Relaxed crystal structures

Sc3Al5O12 (Ia-3d), relaxed in LDA:
{"group": "Ia-3d", "cell": {"a": 11.543}, "sites": [["Sc", "24c", 0.125, 0, 0.25], ["Al", "16a", 0, 0, 0], ["Al", "24d", 0.375, 0, 0.25], ["O", "96h", 0.027, 0.0562, 0.6507]]}
